Relaxed structures: Cmc21 Sr2Nb2O7(010) on Fd-3m Ge(110)

3 cells of Sr2Nb2O7(010) on 3 of Ge(110), with [10-1] along [1-1-2]; the film is strained by +1.0% and −1.0% in the plane and +0.2% along its normal. The learned potential PET-MAD placed the film on the substrate, for up to three pairs of terminations. DFT then relaxed up to 6 Å on each side of the interface, with the rest of the substrate held and the rest of the film rigid, and the same atoms of each slab alone.

The interface (66 Ge, 6 H, 24 Nb, 84 O and 24 Sr atoms), relaxed in r2SCAN+rVV10:
204
Lattice="4.0008 5.658 0 -8.0016 5.658 0 0 0 61.44" pbc="T T F"
H 0.011 1.942 6.684
H -6 5.136 6.681
H -1.999 5.136 6.681
H 2.002 5.136 6.681
H -3.99 7.6 6.684
H 0.011 7.6 6.684
Ge -3.997 2.852 7.926
Ge 0.004 2.852 7.926
Ge -1.997 4.229 7.926
Ge 2.004 4.229 7.926
Ge -3.997 8.509 7.926
Ge -1.997 9.887 7.926
Ge 0.004 1.418 9.897
Ge -5.998 5.659 9.898
Ge -1.997 5.659 9.898
Ge 2.004 5.659 9.898
Ge -3.997 7.076 9.897
Ge 0.004 7.076 9.897
Ge -3.999 2.829 11.9
Ge 0.002 2.829 11.9
Ge -5.999 4.246 11.9
Ge -1.998 4.246 11.9
Ge 2.003 4.246 11.9
Ge -3.999 8.487 11.9
Ge 0 1.415 13.901
Ge -6.001 5.658 13.901
Ge -2 5.658 13.901
Ge 2 5.658 13.901
Ge -4.001 7.072 13.901
Ge 0 7.072 13.901
Ge -4.001 2.829 15.901
Ge 0 2.829 15.901
Ge -6.001 4.244 15.901
Ge -2 4.244 15.901
Ge 2 4.244 15.901
Ge -4.001 8.487 15.901
Ge 0 1.415 17.901
Ge -6.001 5.658 17.901
Ge -2 5.658 17.901
Ge 2 5.658 17.901
Ge -4.001 7.072 17.901
Ge 0 7.072 17.901
Ge -4.001 2.829 19.902
Ge 0 2.829 19.902
Ge -6.001 4.244 19.902
Ge -2 4.244 19.902
Ge 2 4.244 19.902
Ge -4.001 8.487 19.902
Ge 0 1.415 21.902
Ge -6.001 5.658 21.902
Ge -2 5.658 21.902
Ge 2 5.658 21.902
Ge -4.001 7.072 21.902
Ge 0 7.072 21.902
Ge -1.996 4.218 23.906
Ge 2.013 4.253 23.869
Ge -4.017 8.47 23.886
Ge -0.03 8.503 23.883
Ge 0.028 2.819 23.955
Ge -2.033 9.915 23.956
Ge 2.024 5.682 25.826
Ge -0.042 6.98 25.836
Ge -2.086 5.601 25.918
Ge -4.021 7.087 25.883
Ge 0.004 1.452 26.028
Ge -6.008 5.63 26.038
Ge -3.935 3.054 27.506
Ge 0.116 3.187 27.875
Ge 2.184 4.488 27.886
Ge -4.219 8.24 27.992
Ge -2.194 9.612 28.004
Ge -2.024 4.447 28.134
O 0.399 2.697 29.818
O -6.195 4.622 29.847
O -0.809 6.686 30.093
O -2.161 1.88 30.586
O -3.508 5.697 30.611
Sr -5.511 7.03 30.571
Sr 1.129 5.214 30.711
O -4.85 9.41 30.72
Sr -4.116 3.337 30.868
Nb -0.67 2.413 31.389
Nb -1.985 6.234 31.398
Nb -3.332 9.958 31.445
O 0.245 0.59 31.678
O -1.142 4.337 31.68
O -2.439 8.178 31.769
O 1.16 3.072 32.708
O -5.495 4.944 32.705
O -0.169 6.784 32.762
O -1.471 2.09 33.28
O -2.807 5.885 33.327
O -4.131 9.681 33.319
Nb 2.21 3.423 34.207
Nb -4.447 5.317 34.206
Nb 0.888 7.188 34.228
Sr -1.099 4.377 34.342
Sr 0.236 0.608 34.368
O -3.712 3.439 34.391
O 1.627 5.323 34.433
O -5.054 7.218 34.412
Sr -2.442 8.146 34.382
O 0.837 2.916 35.533
O -5.831 4.802 35.533
O -0.496 6.688 35.533
O -1.836 1.98 35.944
O -3.17 5.752 35.944
O -4.503 9.524 35.944
O 0.299 0.622 37.045
O -1.034 4.394 37.045
O -2.368 8.166 37.045
Sr -3.804 3.448 37.129
Sr 1.53 5.334 37.129
Sr -5.138 7.22 37.129
Nb -0.502 2.527 37.282
Nb -1.836 6.299 37.282
Nb -3.169 10.071 37.282
O 1.149 3.037 38.206
O -5.52 4.923 38.206
O -0.185 6.809 38.206
O -1.561 2.074 38.711
O -2.895 5.846 38.711
O -4.229 9.618 38.711
O -3.8 3.418 39.782
O 1.535 5.304 39.782
O -5.133 7.19 39.782
Nb 2.012 3.405 40.068
Nb -4.656 5.291 40.068
Nb 0.678 7.177 40.068
O 0.605 2.867 41.084
O -6.063 4.753 41.084
O -0.729 6.639 41.084
Sr -0.164 0.482 41.251
Sr -1.497 4.254 41.251
Sr -2.831 8.026 41.251
O -2.173 1.879 41.484
O -3.506 5.651 41.484
O -4.84 9.423 41.484
O -0.172 4.707 43.338
O -6.84 6.593 43.338
O -1.505 8.479 43.338
Sr 1.839 3.304 43.567
Sr -4.829 5.189 43.567
Sr 0.506 7.076 43.567
O -2.726 3.802 43.735
O 2.608 5.688 43.735
O -4.06 7.574 43.735
Nb 0.019 0.551 44.753
Nb -1.315 4.323 44.753
Nb -2.648 8.095 44.753
O -0.47 2.473 45.037
O -1.804 6.245 45.037
O -3.137 10.017 45.037
O 0.435 4.907 46.113
O -6.233 6.793 46.113
O -0.899 8.679 46.113
O -2.185 3.981 46.617
O 3.149 5.867 46.617
O -3.519 7.753 46.617
Nb -3.838 3.475 47.54
Nb 1.497 5.361 47.54
Nb -5.171 7.247 47.54
Sr -0.468 2.503 47.69
Sr -1.802 6.275 47.69
Sr -3.135 10.047 47.69
O 2.3 3.452 47.774
O -4.369 5.338 47.774
O 0.966 7.223 47.774
O 0.171 4.802 48.881
O -6.498 6.688 48.881
O -1.163 8.574 48.881
O -2.503 3.865 49.291
O 2.831 5.752 49.291
O -3.837 7.638 49.291
O -0.373 2.505 50.404
O -1.707 6.277 50.404
O -3.04 10.049 50.404
Sr 2.213 3.444 50.496
Sr -4.455 5.33 50.496
Sr 0.88 7.216 50.496
Nb 0.199 0.614 50.622
Nb -1.135 4.386 50.622
Nb -2.469 8.158 50.622
O 0.492 4.94 51.536
O -6.176 6.826 51.536
O -0.841 8.712 51.536
O -2.191 3.984 52.08
O 3.144 5.87 52.08
O -3.524 7.756 52.08
O 2.134 3.401 53.127
O -4.534 5.287 53.127
O 0.8 7.173 53.127
Nb -4.044 3.351 53.491
Nb 1.29 5.237 53.491
Nb -5.378 7.123 53.491
Sr -0.88 2.346 54.076
Sr -2.214 6.118 54.076
Sr -3.548 9.89 54.076
O -0.181 4.709 54.387
O -6.849 6.595 54.387
O -1.515 8.481 54.387
O -2.82 3.771 54.764
O 2.515 5.657 54.764
O -4.153 7.543 54.764

The strained slab of Cmc21 Sr2Nb2O7(010) alone (24 Nb, 84 O and 24 Sr atoms), relaxed in r2SCAN+rVV10:
132
Lattice="4.0008 5.658 0 -8.0016 5.658 0 0 0 38.4" pbc="T T F"
O 0.52 2.81 6.846
O -6.147 4.695 6.846
O -0.813 6.581 6.847
O -2.165 1.861 7.23
O -3.499 5.634 7.231
O -4.832 9.405 7.231
Sr -4.202 3.263 7.516
Sr 1.132 5.149 7.516
Sr -5.537 7.035 7.513
Nb -0.692 2.384 8.129
Nb -2.025 6.156 8.129
Nb -3.359 9.927 8.129
O 0.141 0.553 8.489
O -1.193 4.325 8.49
O -2.526 8.097 8.491
O 1.118 3.016 9.545
O -5.55 4.903 9.545
O -0.215 6.787 9.545
O -1.527 2.083 10.074
O -2.861 5.855 10.074
O -4.194 9.627 10.074
Nb 2.193 3.413 10.997
Nb -4.475 5.299 10.997
Nb 0.86 7.184 10.997
Sr 0.204 0.586 11.118
Sr -1.13 4.358 11.118
Sr -2.463 8.13 11.119
O -3.716 3.427 11.209
O 1.619 5.314 11.21
O -5.049 7.2 11.21
O 0.824 2.897 12.323
O -5.844 4.783 12.323
O -0.51 6.669 12.323
O -1.85 1.96 12.733
O -3.183 5.732 12.733
O -4.517 9.504 12.733
O 0.286 0.603 13.834
O -1.048 4.375 13.834
O -2.381 8.146 13.834
Sr -3.818 3.429 13.919
Sr 1.517 5.315 13.919
Sr -5.151 7.201 13.919
Nb -0.515 2.508 14.072
Nb -1.849 6.28 14.072
Nb -3.182 10.052 14.072
O 1.135 3.018 14.996
O -5.533 4.904 14.996
O -0.198 6.79 14.996
O -1.575 2.055 15.501
O -2.908 5.827 15.501
O -4.242 9.599 15.501
O -3.813 3.399 16.571
O 1.522 5.285 16.571
O -5.147 7.171 16.571
Nb 1.999 3.386 16.858
Nb -4.67 5.272 16.858
Nb 0.665 7.158 16.858
O 0.592 2.848 17.874
O -6.076 4.734 17.874
O -0.742 6.62 17.874
Sr -0.177 0.463 18.041
Sr -1.511 4.235 18.041
Sr -2.844 8.007 18.041
O -2.186 1.86 18.274
O -3.52 5.632 18.274
O -4.853 9.404 18.274
O -0.185 4.688 20.128
O -6.853 6.574 20.128
O -1.519 8.46 20.128
Sr 1.826 3.284 20.357
Sr -4.842 5.17 20.357
Sr 0.492 7.056 20.357
O -2.74 3.783 20.525
O 2.595 5.669 20.525
O -4.073 7.555 20.525
Nb 0.006 0.532 21.543
Nb -1.328 4.304 21.543
Nb -2.662 8.076 21.543
O -0.483 2.453 21.827
O -1.817 6.225 21.827
O -3.15 9.997 21.827
O 0.422 4.888 22.903
O -6.246 6.774 22.903
O -0.912 8.659 22.903
O -2.199 3.962 23.407
O 3.136 5.848 23.407
O -3.532 7.734 23.407
Nb -3.851 3.456 24.33
Nb 1.484 5.342 24.33
Nb -5.184 7.228 24.33
Sr -0.481 2.484 24.48
Sr -1.815 6.256 24.48
Sr -3.148 10.028 24.48
O 2.286 3.432 24.564
O -4.382 5.318 24.564
O 0.953 7.204 24.564
O 0.157 4.783 25.67
O -6.511 6.669 25.67
O -1.176 8.555 25.67
O -2.516 3.846 26.081
O 2.818 5.732 26.081
O -3.85 7.618 26.081
O -0.386 2.486 27.194
O -1.72 6.258 27.194
O -3.054 10.03 27.194
Sr 2.2 3.425 27.286
Sr -4.468 5.311 27.286
Sr 0.867 7.197 27.286
Nb 0.185 0.595 27.412
Nb -1.148 4.367 27.412
Nb -2.482 8.139 27.412
O 0.479 4.921 28.326
O -6.189 6.807 28.326
O -0.854 8.693 28.326
O -2.204 3.965 28.87
O 3.131 5.851 28.87
O -3.537 7.737 28.87
O 2.121 3.382 29.917
O -4.547 5.268 29.917
O 0.787 7.154 29.917
Nb -4.058 3.332 30.281
Nb 1.277 5.218 30.281
Nb -5.391 7.104 30.281
Sr -0.894 2.327 30.866
Sr -2.227 6.099 30.866
Sr -3.561 9.871 30.866
O -0.195 4.69 31.177
O -6.863 6.576 31.177
O -1.528 8.462 31.177
O -2.833 3.751 31.554
O 2.502 5.638 31.554
O -4.166 7.524 31.554
